Relaxed surfaces of Ge2Mg9S8 (R3m)

Miller indices refer to the conventional cell with roughly a = 4.0 Å, c = 93.3 Å. A slab's termination, or an adsorbate's site, needn't be the most stable one. Unless it was free, the lattice is the bulk crystal's, which may come from another functional.

A (1 0 -1 37) slab (10 Ge, 45 Mg and 40 S atoms), relaxed in r2SCAN with the first 25 atoms held:
95
Lattice="3.9871 0 0 -1.9935 52.9759 0 0 0 23.3364" pbc="T T F"
Mg 1.994 44.276 9.91
S 0 45.696 9.927
Mg 1.994 49.926 10.015
Mg 0 7.478 11.268
S 1.994 8.902 11.277
Ge 1.994 3.096 11.383
Mg 0 13.135 11.362
S 1.994 14.558 11.374
Mg 0 18.788 11.461
S 1.994 20.211 11.474
Ge 0 1.519 11.58
Mg 0 24.442 11.561
S 1.994 25.864 11.574
Mg 0 30.095 11.661
S 1.994 31.517 11.674
Mg 0 35.747 11.762
S 1.994 37.169 11.775
Mg 0 41.399 11.863
S 1.994 42.822 11.876
Mg 0 47.052 11.964
S 1.994 48.472 11.98
Mg 0 52.702 12.069
Mg 1.994 10.253 13.321
S 0 11.678 13.331
Mg 1.994 15.911 13.416
S 1.994 3.465 7.077
S 1.994 9.061 7.178
S 1.994 14.683 7.283
S 1.994 20.34 7.39
Ge 1.994 48.847 7.389
Mg 0 2.29 7.525
S 1.994 25.997 7.489
Ge 0 50.323 7.542
Mg 0 7.868 7.579
S 1.994 31.651 7.589
Mg 0 13.489 7.684
S 1.994 37.304 7.693
Mg 0 19.152 7.79
S 1.994 42.999 7.845
Mg 0 24.81 7.89
Mg 0 30.464 7.989
Mg 0 36.117 8.092
Mg 0 41.808 8.218
Mg 0 47.336 8.188
Mg 1.994 4.706 9.152
S 0 6.122 9.235
Mg 1.994 10.315 9.249
Ge 0 0.344 9.3
S 0 11.753 9.346
Mg 1.994 15.975 9.325
S 0 17.397 9.439
Mg 1.994 21.633 9.437
S 0 23.055 9.537
Mg 1.994 27.287 9.538
S 0 28.709 9.637
Mg 1.994 32.94 9.638
Ge 0 51.818 9.59
S 0 34.361 9.738
Mg 1.994 38.598 9.738
S 0 40.021 9.838
S 0 17.331 13.421
Ge 1.994 4.397 13.523
Ge 0 6.02 13.493
S 0 22.98 13.528
Mg 1.994 21.554 13.563
S 0 28.633 13.628
Mg 1.994 27.207 13.663
S 0 34.287 13.73
Mg 1.994 32.86 13.763
S 0 39.941 13.831
Mg 1.994 38.512 13.862
S 0 45.582 13.92
Mg 1.994 44.156 13.971
Mg 1.994 49.829 14.091
S 0 51.256 14.064
Mg 0 2.649 14.18
Mg 0 13.416 14.999
Mg 0 19.021 15.133
Mg 0 24.676 15.234
Ge 1.994 8.308 15.267
Mg 0 30.329 15.335
S 1.994 14.575 15.448
Mg 0 35.983 15.436
Mg 0 41.628 15.545
S 1.994 20.194 15.57
Mg 0 47.269 15.639
Mg 1.994 0.072 15.675
S 1.994 25.85 15.671
S 1.994 31.503 15.771
Ge 0 7.019 15.926
S 1.994 37.158 15.872
Mg 1.994 5.265 15.975
S 1.994 42.805 15.98
S 0 1.238 16.147
S 1.994 48.438 16.073

A (1 0 -1 37) slab (10 Ge, 45 Mg and 40 S atoms), relaxed in r2SCAN with the first 25 atoms held:
95
Lattice="3.9871 0 0 -1.9935 52.9759 0 0 0 23.3364" pbc="T T F"
Mg 1.994 44.276 9.91
S 0 45.696 9.927
Mg 1.994 49.926 10.015
Mg 0 7.478 11.268
S 1.994 8.902 11.277
Ge 1.994 3.096 11.383
Mg 0 13.135 11.362
S 1.994 14.558 11.374
Mg 0 18.788 11.461
S 1.994 20.211 11.474
Ge 0 1.519 11.58
Mg 0 24.442 11.561
S 1.994 25.864 11.574
Mg 0 30.095 11.661
S 1.994 31.517 11.674
Mg 0 35.747 11.762
S 1.994 37.169 11.775
Mg 0 41.399 11.863
S 1.994 42.822 11.876
Mg 0 47.052 11.964
S 1.994 48.472 11.98
Mg 0 52.702 12.069
Mg 1.994 10.253 13.321
S 0 11.678 13.331
Mg 1.994 15.911 13.416
S 1.994 3.476 7.074
S 1.994 9.056 7.178
S 1.994 14.681 7.284
S 1.994 20.339 7.39
Ge 0 50.344 7.446
Mg 0 2.296 7.526
S 1.994 25.997 7.489
Ge 1.994 48.836 7.493
Mg 0 7.86 7.577
S 1.994 31.65 7.589
Mg 0 13.487 7.684
S 1.994 37.303 7.693
Mg 0 19.152 7.79
S 1.994 42.999 7.844
Mg 0 24.811 7.89
Mg 0 30.464 7.989
Mg 0 36.117 8.092
Mg 0 41.809 8.219
Mg 0 47.314 8.157
Mg 1.994 4.704 9.152
S 0 6.121 9.24
Mg 1.994 10.314 9.245
Ge 0 0.347 9.297
S 0 11.751 9.347
Mg 1.994 15.975 9.325
S 0 17.397 9.439
Mg 1.994 21.634 9.437
S 0 23.055 9.537
Mg 1.994 27.288 9.537
S 0 28.708 9.637
Mg 1.994 32.94 9.638
Ge 0 51.809 9.566
S 0 34.361 9.738
Mg 1.994 38.599 9.738
S 0 40.021 9.838
S 0 17.33 13.421
Ge 1.994 4.391 13.525
Ge 0 6.006 13.484
S 0 22.979 13.529
Mg 1.994 21.554 13.563
S 0 28.633 13.628
Mg 1.994 27.208 13.663
S 0 34.286 13.73
Mg 1.994 32.86 13.763
S 0 39.941 13.831
Mg 1.994 38.512 13.862
S 0 45.582 13.922
Mg 1.994 44.157 13.972
Mg 1.994 49.828 14.087
S 0 51.261 14.07
Mg 0 2.628 14.154
Mg 0 13.418 14.998
Mg 0 19.021 15.132
Mg 0 24.677 15.234
Ge 1.994 8.298 15.26
Mg 0 30.329 15.335
S 1.994 14.574 15.449
Mg 0 35.983 15.435
Mg 0 41.629 15.544
S 1.994 20.194 15.569
Mg 0 47.273 15.636
Mg 1.994 0.076 15.678
S 1.994 25.85 15.671
S 1.994 31.503 15.771
Ge 0 7.005 15.917
S 1.994 37.158 15.872
Mg 1.994 5.245 15.979
S 1.994 42.804 15.98
S 0 1.252 16.143
S 1.994 48.442 16.073

A (11-20) slab (12 Ge, 54 Mg and 48 S atoms), relaxed in r2SCAN:
114
Lattice="6.9059 0 0 2.302 31.5099 0 0 0 24.2877" pbc="T T F"
S 4.485 7.405 7.032
S 6.834 10.664 7.027
S 2.278 13.928 7.025
S 4.629 17.188 7.026
S 6.976 20.451 7.032
S 2.418 23.696 7.039
S 4.793 26.913 7.043
S 2.176 4.091 7.061
Ge 6.748 30.985 7.267
Mg 2.391 6.409 7.482
Mg 4.719 9.71 7.462
Mg 7.076 12.964 7.467
Mg 2.519 16.228 7.465
Mg 4.867 19.488 7.468
Mg 7.21 22.749 7.48
Mg 2.675 25.988 7.497
Mg 7.016 3.162 7.674
Mg 4.981 29.169 7.675
Ge 6.495 0.561 7.774
Mg 1.022 9.89 9.045
Mg 3.365 13.157 9.046
Mg 5.716 16.412 9.045
Mg 8.066 19.67 9.047
Mg 3.281 3.366 9.109
Mg 5.584 6.677 9.063
Mg 3.512 22.927 9.055
Mg 5.884 26.192 9.078
Mg 8.029 29.497 9.148
Ge 3.561 30.902 9.145
Ge 3.397 0.729 9.218
S 5.562 4.251 9.223
S 1 7.448 9.155
S 3.327 10.717 9.153
S 5.677 13.972 9.152
S 8.027 17.229 9.155
S 3.471 20.486 9.16
S 5.822 23.75 9.178
S 8.195 27.032 9.174
Ge 6.852 0.563 11.051
S 2.109 4.181 11.13
S 4.435 7.47 11.108
S 6.79 10.714 11.095
S 2.234 13.967 11.102
S 4.585 17.222 11.101
S 6.936 20.479 11.104
S 2.381 23.748 11.106
S 4.719 27.043 11.117
Ge 6.817 31.055 11.141
Mg 6.721 3.31 11.191
Mg 2.126 6.634 11.194
Mg 4.468 9.912 11.183
Mg 6.82 13.159 11.177
Mg 2.265 16.413 11.179
Mg 4.618 19.667 11.179
Mg 6.973 22.924 11.186
Mg 2.416 26.195 11.188
Mg 4.596 29.5 11.25
Mg 8.049 29.5 13.038
Mg 3.268 3.31 13.096
Mg 5.579 6.634 13.094
Mg 1.015 9.912 13.105
Mg 3.367 13.159 13.111
Mg 5.718 16.413 13.109
Mg 8.071 19.667 13.108
Mg 3.52 22.924 13.101
Mg 5.869 26.195 13.1
Ge 3.364 31.055 13.147
Ge 3.399 0.563 13.237
S 5.562 4.181 13.157
S 0.983 7.47 13.18
S 3.337 10.714 13.193
S 5.687 13.967 13.186
S 8.037 17.222 13.186
S 3.483 20.479 13.184
S 5.834 23.748 13.182
S 8.172 27.043 13.17
Ge 6.85 0.729 15.069
S 2.109 4.251 15.064
S 4.453 7.448 15.132
S 6.78 10.717 15.135
S 2.224 13.972 15.136
S 4.574 17.229 15.133
S 6.924 20.486 15.128
S 2.369 23.75 15.11
S 4.742 27.032 15.114
Mg 4.576 29.497 15.14
Ge 7.014 30.902 15.143
Mg 6.734 3.366 15.179
Mg 2.131 6.677 15.225
Mg 4.475 9.89 15.243
Mg 6.818 13.157 15.242
Mg 2.263 16.412 15.242
Mg 4.613 19.67 15.24
Mg 6.965 22.927 15.233
Mg 2.431 26.192 15.21
Ge 3.042 0.561 16.514
Mg 3.563 3.162 16.614
Mg 8.433 29.169 16.613
Mg 5.844 6.409 16.806
Mg 1.266 9.71 16.825
Mg 3.623 12.964 16.821
Mg 5.972 16.228 16.823
Mg 8.32 19.488 16.82
Mg 3.758 22.749 16.808
Mg 6.128 25.988 16.791
Ge 3.295 30.985 17.021
S 5.629 4.091 17.227
S 5.871 23.696 17.249
S 8.246 26.913 17.244
S 1.032 7.405 17.256
S 3.381 10.664 17.261
S 5.731 13.928 17.263
S 8.082 17.188 17.262
S 3.523 20.451 17.256

A (1 0 -1 37) slab (10 Ge, 45 Mg and 40 S atoms), relaxed in r2SCAN with the first 38 atoms held:
95
Lattice="3.9871 0 0 -1.9935 52.9759 0 0 0 24.5004" pbc="T T F"
Mg 1.994 49.588 10.466
S 0 51.013 10.476
Mg 0 2.269 10.561
S 1.994 3.692 10.573
Ge 0 45.207 10.582
Mg 0 7.923 10.66
S 1.994 9.345 10.672
Mg 0 13.576 10.76
S 1.994 14.998 10.772
Ge 1.994 43.63 10.778
Mg 0 19.229 10.86
S 1.994 20.651 10.873
Mg 0 24.881 10.961
S 1.994 26.304 10.974
Mg 0 30.534 11.062
S 1.994 31.956 11.075
Mg 0 36.186 11.163
S 1.994 37.606 11.179
Mg 0 41.836 11.268
S 0 0.812 12.53
Mg 0 52.363 12.52
Mg 1.994 5.045 12.614
S 0 6.468 12.627
Ge 1.994 47.982 12.636
Mg 1.994 10.698 12.714
S 0 12.121 12.726
Mg 1.994 16.352 12.814
S 0 17.774 12.826
Ge 0 46.405 12.832
Mg 1.994 22.005 12.914
S 0 23.427 12.927
Mg 1.994 27.657 13.015
S 0 29.079 13.027
Mg 1.994 33.309 13.116
S 0 34.732 13.129
Mg 1.994 38.962 13.217
S 0 40.382 13.233
Mg 1.994 44.612 13.321
Mg 0 37.022 7.471
S 1.994 48.34 8.372
S 0 1.011 8.477
S 0 6.666 8.58
S 0 12.319 8.682
S 0 17.972 8.783
Ge 0 40.648 8.76
Ge 1.994 42.085 8.78
Mg 0 47.184 8.831
S 0 23.626 8.883
Mg 0 52.798 8.859
Mg 1.994 5.468 8.954
Mg 1.994 11.117 9.049
S 0 29.29 8.98
S 0 34.856 9.019
Mg 1.994 38.886 9.033
Mg 1.994 16.77 9.148
Mg 1.994 22.422 9.248
Mg 1.994 28.076 9.353
Mg 1.994 33.643 9.42
S 1.994 3.552 14.573
Ge 0 50.599 14.607
Mg 0 2.059 14.665
Mg 0 7.792 14.723
S 1.994 9.239 14.678
Mg 0 13.45 14.819
S 1.994 14.894 14.779
Mg 0 19.104 14.919
S 1.994 20.547 14.879
Ge 1.994 49.17 14.892
Mg 0 24.756 15.02
S 1.994 26.197 14.975
Mg 0 30.406 15.13
S 1.994 31.833 15.063
Mg 0 36.08 15.24
S 1.994 37.482 15.177
Mg 0 41.731 15.337
S 1.994 43.133 15.29
Mg 0 47.483 15.543
Ge 0 52.526 16.186
Mg 1.994 5.244 16.271
Mg 1.994 10.92 16.393
Mg 1.994 16.574 16.495
Mg 1.994 22.226 16.597
S 0 6.435 16.718
Mg 1.994 27.87 16.702
S 0 12.108 16.828
Mg 1.994 33.518 16.79
S 0 17.761 16.928
Mg 1.994 39.188 16.892
Mg 1.994 44.894 16.946
Ge 0 0.595 17
S 0 23.413 17.028
S 0 29.053 17.13
S 0 34.684 17.218
S 0 40.339 17.327
S 0 46.02 17.449

A (1 0 -1 37) slab (10 Ge, 45 Mg and 40 S atoms), relaxed in r2SCAN with the first 38 atoms held:
95
Lattice="3.9871 0 0 -1.9935 52.9759 0 0 0 24.5004" pbc="T T F"
Mg 1.994 49.588 10.466
S 0 51.013 10.476
Mg 0 2.269 10.561
S 1.994 3.692 10.573
Ge 0 45.207 10.582
Mg 0 7.923 10.66
S 1.994 9.345 10.672
Mg 0 13.576 10.76
S 1.994 14.998 10.772
Ge 1.994 43.63 10.778
Mg 0 19.229 10.86
S 1.994 20.651 10.873
Mg 0 24.881 10.961
S 1.994 26.304 10.974
Mg 0 30.534 11.062
S 1.994 31.956 11.075
Mg 0 36.186 11.163
S 1.994 37.606 11.179
Mg 0 41.836 11.268
S 0 0.812 12.53
Mg 0 52.363 12.52
Mg 1.994 5.045 12.614
S 0 6.468 12.627
Ge 1.994 47.982 12.636
Mg 1.994 10.698 12.714
S 0 12.121 12.726
Mg 1.994 16.352 12.814
S 0 17.774 12.826
Ge 0 46.405 12.832
Mg 1.994 22.005 12.914
S 0 23.427 12.927
Mg 1.994 27.657 13.015
S 0 29.079 13.027
Mg 1.994 33.309 13.116
S 0 34.732 13.129
Mg 1.994 38.962 13.217
S 0 40.382 13.233
Mg 1.994 44.612 13.321
Mg 0 36.981 7.448
S 1.994 48.344 8.368
S 0 1.011 8.478
S 0 6.665 8.581
S 0 12.318 8.682
S 0 17.972 8.782
Ge 0 40.611 8.817
Ge 1.994 42.046 8.808
Mg 0 47.191 8.833
S 0 23.626 8.883
Mg 0 52.795 8.858
Mg 1.994 5.466 8.952
Mg 1.994 11.118 9.049
S 0 29.288 8.98
S 0 34.843 9.022
Mg 1.994 38.803 8.968
Mg 1.994 16.77 9.148
Mg 1.994 22.423 9.248
Mg 1.994 28.076 9.352
Mg 1.994 33.635 9.416
S 1.994 3.556 14.578
Ge 0 50.543 14.569
Mg 0 2.072 14.65
Mg 0 7.795 14.722
S 1.994 9.238 14.679
Mg 0 13.451 14.819
S 1.994 14.893 14.779
Mg 0 19.104 14.919
S 1.994 20.546 14.879
Ge 1.994 49.111 14.923
Mg 0 24.757 15.02
S 1.994 26.196 14.976
Mg 0 30.407 15.13
S 1.994 31.833 15.064
Mg 0 36.081 15.239
S 1.994 37.484 15.179
Mg 0 41.725 15.334
S 1.994 43.126 15.281
Mg 0 47.44 15.61
Ge 0 52.435 16.187
Mg 1.994 5.25 16.276
Mg 1.994 10.92 16.393
Mg 1.994 16.574 16.494
Mg 1.994 22.226 16.596
S 0 6.439 16.72
Mg 1.994 27.871 16.701
S 0 12.107 16.828
Mg 1.994 33.52 16.789
Ge 0 0.558 16.942
S 0 17.76 16.928
Mg 1.994 39.188 16.894
S 0 23.413 17.028
Mg 1.994 44.845 16.98
S 0 29.053 17.13
S 0 34.686 17.219
S 0 40.341 17.329
S 0 45.959 17.504

A (11-23) slab (12 Ge, 54 Mg and 48 S atoms), relaxed in r2SCAN with the first 42 atoms held:
114
Lattice="6.9059 0 0 -1.151 31.5729 0 0 0 26.087" pbc="T T F"
Ge 3.453 30.766 10.9
Ge 0 0.286 10.969
Mg 0 2.98 11.139
S 2.302 3.818 11.192
Mg 2.302 6.262 11.347
S 4.604 7.097 11.4
Mg 4.604 9.539 11.554
S 0 10.374 11.607
Mg 0 12.814 11.761
S 2.302 13.649 11.814
Mg 2.302 16.09 11.969
S 4.604 16.924 12.021
Mg 4.604 19.364 12.176
S 0 20.198 12.229
Mg 0 22.638 12.383
S 2.302 23.473 12.436
Mg 2.302 25.913 12.59
S 4.604 26.743 12.643
Mg 4.604 29.183 12.797
Ge 0 30.64 12.889
Ge 3.453 0.16 12.958
Mg 3.453 2.854 13.129
S 5.755 3.692 13.182
Mg 5.755 6.137 13.336
S 1.151 6.972 13.389
Mg 1.151 9.413 13.544
S 3.453 10.248 13.596
Mg 3.453 12.689 13.751
S 5.755 13.523 13.804
Mg 5.755 15.964 13.958
S 1.151 16.798 14.011
Mg 1.151 19.238 14.165
S 3.453 20.072 14.218
Mg 3.453 22.513 14.372
S 5.755 23.347 14.425
Mg 5.755 25.787 14.58
S 1.151 26.617 14.632
Mg 1.151 29.057 14.786
Ge 0 0.035 14.948
Ge 3.453 30.514 14.879
Mg 0 2.728 15.118
S 2.302 3.566 15.171
S 2.325 3.656 7.224
S 4.529 7.115 7.377
S -0.046 10.486 7.562
Mg 2.479 5.977 7.741
S 2.299 13.833 7.763
Mg 0.473 2.373 7.924
Mg 4.776 9.412 7.913
S 4.639 17.173 7.973
Mg 0.208 12.777 8.11
S 0.069 20.521 8.192
Mg 2.546 16.121 8.316
S 2.394 23.89 8.423
Mg 4.885 19.459 8.529
S 4.72 27.281 8.596
Mg 4.65 29.687 8.667
Ge -0.086 31.399 8.683
Ge 2.439 31.483 8.726
Mg 0.31 22.81 8.751
Mg 2.64 26.191 8.946
S 5.735 3.704 9.144
Mg 3.468 2.771 9.174
Mg 5.69 6.218 9.297
S 1.08 7.089 9.385
Mg 1.09 9.572 9.497
S 3.391 10.437 9.61
Mg 3.416 12.907 9.706
S 5.72 13.76 9.821
Mg 5.744 16.227 9.915
S 1.142 17.079 10.031
Mg 1.167 19.547 10.124
S 3.471 20.404 10.243
Mg 3.5 22.877 10.333
S 5.796 23.754 10.459
Mg 5.807 26.248 10.513
Mg 1.001 29.615 10.579
S 1.196 27.133 10.657
Mg 2.289 6.019 15.396
S 4.595 6.849 15.38
Mg 4.585 9.296 15.602
S -0.014 10.13 15.584
Mg -0.019 12.576 15.809
S 2.288 13.407 15.792
Mg 2.283 15.853 16.017
S 4.59 16.683 15.999
Mg 4.583 19.13 16.226
S -0.015 19.959 16.205
Mg -0.023 22.406 16.435
S 2.282 23.243 16.406
S 4.607 26.466 16.609
Mg 3.742 2.43 16.739
Mg 2.281 25.696 16.655
Mg 4.619 28.894 16.707
Ge 0.043 30.485 16.835
Mg 6.005 5.71 16.974
Ge 2.394 31.395 17.017
S 5.842 3.374 17.213
Mg 1.389 9.006 17.19
Mg 3.692 12.284 17.397
S 1.197 6.674 17.454
Mg 5.994 15.561 17.605
S 3.495 9.952 17.665
Mg 1.387 18.838 17.812
S 5.798 13.228 17.873
Mg 3.678 22.122 18.018
S 1.194 16.505 18.081
S 3.491 19.787 18.286
Mg -0.893 25.388 18.262
S 5.789 23.053 18.498
S 1.236 26.273 18.747
Mg 1.165 28.643 18.903
Ge 3.392 30.106 18.923
Ge 5.764 30.041 18.971

A (0001) slab (2 Ge, 9 Mg and 8 S atoms), relaxed in r2SCAN with the first 12 atoms held:
19
Lattice="3.9871 0 0 -1.9935 3.4529 0 0 0 43.1309" pbc="T T F"
Mg 1.994 1.151 13.732
S 0 0 14.568
Mg 0 0 17.014
S 0 2.302 17.85
Mg 0 2.302 20.296
S 1.994 1.151 21.132
Mg 1.994 1.151 23.577
S 0 0 24.413
Mg 0 0 26.858
S 0 2.302 27.694
Mg 0 2.302 30.139
S 1.994 1.151 30.97
Mg 0 0 7.12
S 0 2.302 7.972
Mg 0 2.302 10.452
S 1.994 1.151 11.277
Mg 1.994 1.151 33.415
Ge 0 0 34.809
Ge 0 2.302 35.872

A (11-26) slab (12 Ge, 54 Mg and 48 S atoms), relaxed in r2SCAN with the first 46 atoms held:
114
Lattice="6.9059 0 0 2.302 31.7612 0 0 0 27.5048" pbc="T T F"
Mg 2.302 5.975 11.528
S 4.604 6.805 11.633
Mg 3.453 22.504 11.611
S 5.755 23.333 11.715
Mg 4.604 9.232 11.941
S 6.906 10.062 12.046
Mg 5.755 25.759 12.022
S 8.057 26.584 12.127
Mg 6.906 12.488 12.353
Mg 8.057 29.01 12.434
S 2.302 13.318 12.458
Ge 3.453 30.458 12.617
Mg 2.302 15.744 12.765
Ge 5.755 31.545 12.755
S 4.604 16.573 12.87
Mg 3.453 2.462 13.093
S 5.755 3.295 13.199
Mg 4.604 18.999 13.176
S 6.906 19.828 13.281
Mg 5.755 5.725 13.506
S 1.151 6.555 13.611
Mg 6.906 22.254 13.588
S 2.302 23.083 13.693
Mg 1.151 8.982 13.918
S 3.453 9.812 14.023
Mg 2.302 25.509 14
S 4.604 26.334 14.105
Mg 3.453 12.238 14.33
S 5.755 13.068 14.435
Mg 4.604 28.759 14.411
Ge 6.906 30.208 14.595
Mg 5.755 15.494 14.742
Ge 2.302 31.295 14.732
S 8.057 16.323 14.847
Mg 6.906 2.212 15.071
S 2.302 3.045 15.177
Mg 8.057 18.749 15.154
S 3.453 19.578 15.259
Mg 2.302 5.475 15.484
S 4.604 6.305 15.589
Mg 3.453 22.004 15.566
S 5.755 22.833 15.671
Mg 4.604 8.731 15.896
S 6.906 9.561 16.001
Mg 5.755 25.259 15.978
S 8.057 26.084 16.082
S 2.279 3.707 7.195
S 4.535 7.078 7.62
Mg 0.389 2.451 7.842
Mg 2.468 5.954 7.901
S 6.856 10.417 8.012
Mg 4.774 9.325 8.302
S 2.283 13.726 8.416
Ge 5.954 31.592 8.626
Mg 7.095 12.661 8.7
Ge 1.288 0.118 8.825
S 4.609 17.023 8.828
Mg 3.36 2.613 9.103
Mg 2.512 15.968 9.108
S 6.94 20.305 9.24
S 5.665 3.55 9.254
Mg 5.678 6.031 9.48
Mg 4.836 19.266 9.519
S 1.067 6.926 9.633
S 2.393 23.577 9.701
Mg 1.084 9.382 9.885
Mg 7.19 22.548 9.931
S 3.385 10.242 10.06
S 4.645 27.022 10.191
Mg 3.403 12.691 10.301
Mg 2.612 25.85 10.337
Mg 4.57 29.463 10.255
S 5.707 13.533 10.476
Mg 5.717 15.979 10.715
Ge 6.948 30.657 10.728
Ge 6.848 0 10.886
S 8.023 16.81 10.892
Mg 8.032 19.253 11.128
Mg 6.926 2.664 11.182
S 2.318 3.531 11.202
S 3.433 20.073 11.313
Mg 8.046 28.545 16.317
Mg 6.885 11.982 16.371
S 2.286 12.812 16.414
Ge 3.492 30.112 16.55
Mg 3.772 1.907 16.667
Ge 5.8 31.052 16.732
Mg 2.271 15.23 16.783
S 4.58 16.06 16.825
Mg 6.035 5.082 17.095
S 5.882 2.731 17.235
Mg 4.568 18.475 17.19
S 6.88 19.303 17.235
Mg 1.421 8.323 17.505
S 1.238 5.983 17.617
Mg 6.881 21.713 17.588
S 2.285 22.562 17.653
Mg 3.697 11.573 17.927
S 3.528 9.234 18.026
Mg 2.317 24.975 17.997
S 4.636 25.814 18.123
Mg 4.609 28.26 18.265
Mg 5.981 14.829 18.352
S 5.796 12.492 18.479
Ge 6.801 29.838 18.646
Ge 2.349 29.716 18.698
Mg 1.37 18.071 18.764
S 1.183 15.736 18.893
Mg 3.676 21.305 19.168
S 3.479 18.974 19.302
Mg 7.857 27.636 19.514
Mg 6.034 24.488 19.586
S 5.799 22.172 19.715
S 8.133 25.419 20.14
